Relaxed structures: Fm-3m CaSe(100) on R-3m Sb2Te2Se(0001)

5 cells of CaSe(100) on 6 of Sb2Te2Se(0001), with [011] along [1-210]; the film is strained by +4.2% and +0.3% in the plane and −0.7% along its normal. The learned potential PET-MAD placed the film on the substrate, for up to three pairs of terminations. DFT then relaxed up to 6 Å on each side of the interface, with the rest of the substrate held and the rest of the film rigid, and the same atoms of each slab alone.

The interface (35 Ca, 36 Sb, 53 Se and 36 Te atoms), relaxed in r2SCAN+rVV10:
160
Lattice="4.1991 0 0 0 21.8191 0 0 0 61.44" pbc="T T F"
Te 0.005 -0.001 6.552
Te 2.104 3.635 6.552
Te 0.005 7.272 6.552
Te 2.104 10.908 6.552
Te 0.005 14.545 6.552
Te 2.104 18.181 6.552
Sb 2.103 1.214 8.275
Sb 0.004 4.85 8.275
Sb 2.103 8.486 8.275
Sb 0.004 12.123 8.275
Sb 2.103 15.759 8.275
Sb 0.004 19.396 8.275
Se 0.006 2.427 10.072
Se 2.105 6.063 10.072
Se 0.006 9.7 10.072
Se 2.105 13.336 10.072
Se 0.006 16.973 10.072
Se 2.105 20.609 10.072
Sb 0 0 11.866
Sb 2.1 3.636 11.866
Sb 0 7.273 11.866
Sb 2.1 10.91 11.866
Sb 0 14.546 11.866
Sb 2.1 18.183 11.866
Te 2.1 1.212 13.6
Te 0 4.849 13.6
Te 2.1 8.485 13.6
Te 0 12.122 13.6
Te 2.1 15.758 13.6
Te 0 19.395 13.6
Te 0 2.424 16.709
Te 2.1 6.061 16.709
Te 0 9.697 16.709
Te 2.1 13.334 16.709
Te 0 16.97 16.709
Te 2.1 20.607 16.709
Sb 0 0 18.444
Sb 2.1 3.636 18.444
Sb 0 7.273 18.444
Sb 2.1 10.91 18.444
Sb 0 14.546 18.444
Sb 2.1 18.183 18.444
Se 2.1 1.212 20.225
Se 0 4.849 20.225
Se 2.1 8.485 20.225
Se 0 12.122 20.225
Se 2.1 15.758 20.225
Se 0 19.395 20.225
Sb 0 2.424 22.006
Sb 2.1 6.061 22.006
Sb 0 9.697 22.006
Sb 2.1 13.334 22.006
Sb 0 16.97 22.006
Sb 2.1 20.607 22.006
Te 0 0 23.741
Te 2.1 3.636 23.741
Te 0 7.273 23.741
Te 2.1 10.91 23.741
Te 0 14.546 23.741
Te 2.1 18.183 23.741
Te 2.1 1.212 26.85
Te 0 4.849 26.85
Te 2.1 8.485 26.85
Te 0 12.122 26.85
Te 2.1 15.758 26.85
Te 0 19.395 26.85
Sb 0 2.424 28.584
Sb 2.1 6.061 28.584
Sb 0 9.697 28.584
Sb 2.1 13.334 28.584
Sb 0 16.97 28.584
Sb 2.1 20.607 28.584
Se 0.03 0.019 30.306
Se 2.07 18.183 30.303
Se 2.064 3.656 30.369
Se 0.025 7.269 30.436
Se 2.066 10.907 30.436
Se 0.027 14.538 30.373
Sb 2.067 1.173 32.124
Sb 0.022 19.39 32.083
Sb 0.048 4.804 32.178
Sb 2.036 8.462 32.223
Sb 0.046 12.133 32.199
Sb 2.059 15.775 32.15
Te 2.068 20.578 33.832
Te 0.031 2.34 33.893
Te 2.071 6.016 33.943
Te 2.075 13.418 33.927
Te 0.018 17.034 33.866
Te 0.007 9.729 33.952
Se 3.025 3.286 37.212
Se 3.073 7.635 37.211
Se 3.077 11.968 37.215
Se 3.023 16.33 37.22
Se 3.101 20.721 37.231
Ca 0.956 1.102 37.297
Ca 0.956 5.467 37.294
Ca 0.972 9.801 37.299
Ca 0.959 14.142 37.297
Ca 0.958 18.52 37.307
Se 0.96 1.087 40.172
Ca 3.054 3.273 40.164
Se 0.957 5.449 40.176
Ca 3.062 7.629 40.164
Se 0.964 9.805 40.181
Ca 3.062 11.98 40.166
Se 0.957 14.164 40.175
Ca 3.055 16.342 40.168
Se 0.96 18.531 40.175
Ca 3.064 20.721 40.17
Ca 0.96 1.079 43.104
Se 3.059 3.261 43.104
Ca 0.96 5.443 43.104
Se 3.059 7.625 43.104
Ca 0.96 9.807 43.104
Se 3.059 11.989 43.104
Ca 0.96 14.17 43.104
Se 3.059 16.352 43.104
Ca 0.96 18.534 43.104
Se 3.059 20.716 43.104
Se 0.96 1.079 46.045
Ca 3.059 3.261 46.045
Se 0.96 5.443 46.045
Ca 3.059 7.625 46.045
Se 0.96 9.807 46.045
Ca 3.059 11.989 46.045
Se 0.96 14.17 46.045
Ca 3.059 16.352 46.045
Se 0.96 18.534 46.045
Ca 3.059 20.716 46.045
Ca 0.96 1.079 48.986
Se 3.059 3.261 48.986
Ca 0.96 5.443 48.986
Se 3.059 7.625 48.986
Ca 0.96 9.807 48.986
Se 3.059 11.989 48.986
Ca 0.96 14.17 48.986
Se 3.059 16.352 48.986
Ca 0.96 18.534 48.986
Se 3.059 20.716 48.986
Se 0.957 1.078 51.902
Ca 3.062 3.261 51.945
Se 0.957 5.442 51.902
Ca 3.062 7.625 51.945
Se 0.957 9.806 51.902
Ca 3.062 11.989 51.945
Se 0.957 14.17 51.902
Ca 3.062 16.353 51.945
Se 0.957 18.533 51.902
Ca 3.062 20.717 51.945
Ca 0.961 1.078 54.774
Ca 0.961 5.441 54.774
Ca 0.961 9.805 54.774
Ca 0.961 14.169 54.774
Ca 0.961 18.533 54.774
Se 3.059 3.26 54.885
Se 3.059 7.624 54.885
Se 3.059 11.987 54.885
Se 3.059 16.351 54.885
Se 3.059 20.715 54.885

The strained slab of Fm-3m CaSe(100) alone (35 Ca and 35 Se atoms), relaxed in r2SCAN+rVV10:
70
Lattice="4.1991 0 0 0 21.8191 0 0 0 30.72" pbc="T T F"
Se 3.056 3.264 6.521
Se 3.058 7.629 6.52
Se 3.057 11.993 6.521
Se 3.057 16.356 6.521
Se 3.055 20.72 6.521
Ca 0.958 1.081 6.632
Ca 0.96 5.445 6.632
Ca 0.963 9.809 6.632
Ca 0.959 14.173 6.633
Ca 0.959 18.537 6.633
Se 0.956 1.083 9.501
Ca 3.057 3.264 9.46
Se 0.957 5.448 9.501
Ca 3.059 7.629 9.46
Se 0.958 9.812 9.502
Ca 3.058 11.993 9.46
Se 0.956 14.174 9.502
Ca 3.058 16.356 9.46
Se 0.956 18.538 9.503
Ca 3.058 20.719 9.46
Ca 0.959 1.084 12.419
Se 3.059 3.266 12.419
Ca 0.959 5.448 12.419
Se 3.059 7.63 12.419
Ca 0.959 9.812 12.419
Se 3.059 11.994 12.419
Ca 0.959 14.176 12.419
Se 3.059 16.358 12.419
Ca 0.959 18.539 12.419
Se 3.059 20.721 12.419
Se 0.959 1.084 15.36
Ca 3.059 3.266 15.36
Se 0.959 5.448 15.36
Ca 3.059 7.63 15.36
Se 0.959 9.812 15.36
Ca 3.059 11.994 15.36
Se 0.959 14.176 15.36
Ca 3.059 16.358 15.36
Se 0.959 18.539 15.36
Ca 3.059 20.721 15.36
Ca 0.959 1.084 18.301
Se 3.059 3.266 18.301
Ca 0.959 5.448 18.301
Se 3.059 7.63 18.301
Ca 0.959 9.812 18.301
Se 3.059 11.994 18.301
Ca 0.959 14.176 18.301
Se 3.059 16.358 18.301
Ca 0.959 18.539 18.301
Se 3.059 20.721 18.301
Se 0.957 1.083 21.216
Se 0.957 5.447 21.216
Se 0.957 9.811 21.216
Se 0.957 14.175 21.216
Se 0.957 18.539 21.216
Ca 3.061 3.267 21.26
Ca 3.061 7.63 21.26
Ca 3.061 11.994 21.26
Ca 3.061 16.358 21.26
Ca 3.061 20.722 21.26
Ca 0.961 1.083 24.089
Ca 0.961 5.447 24.089
Ca 0.961 9.81 24.089
Ca 0.961 14.174 24.089
Ca 0.961 18.538 24.089
Se 3.059 3.265 24.2
Se 3.059 7.629 24.2
Se 3.059 11.993 24.2
Se 3.059 16.356 24.2
Se 3.059 20.72 24.2
